Relaxed point defects in Y2Sm3BiPt2 (I-42m)

Each is one defect in a periodic cell, named by the atoms that it adds and removes. Nearby atoms may have rearranged, and its site needn't be the most stable one. Unless it was free, the lattice is the bulk crystal's, which may come from another functional.

One interstitial H atom (Bi2HPt4Sm6Y4), relaxed in r2SCAN with the lattice free:
17
Lattice="-7.9267 0 0 0 -7.9267 0 11.89 11.89 6.8931" pbc="T T T"
Y -1.223 -1.215 1.547
Y 1.21 1.217 1.547
Sm 2.732 -2.738 1.59
Sm -2.745 2.739 1.59
Pt 1.098 -1.104 3.415
Sm 3.957 0.001 3.439
Pt -1.111 1.105 3.415
Sm -0.006 3.964 3.439
Pt 2.852 2.86 3.464
Pt 5.061 5.069 3.464
Sm 1.218 1.226 5.288
Y 5.173 2.748 5.331
Y 2.741 5.181 5.331
Sm 6.695 6.703 5.288
H 3.957 3.964 6.886
Bi 7.92 3.964 6.886
Bi 3.957 7.928 6.886
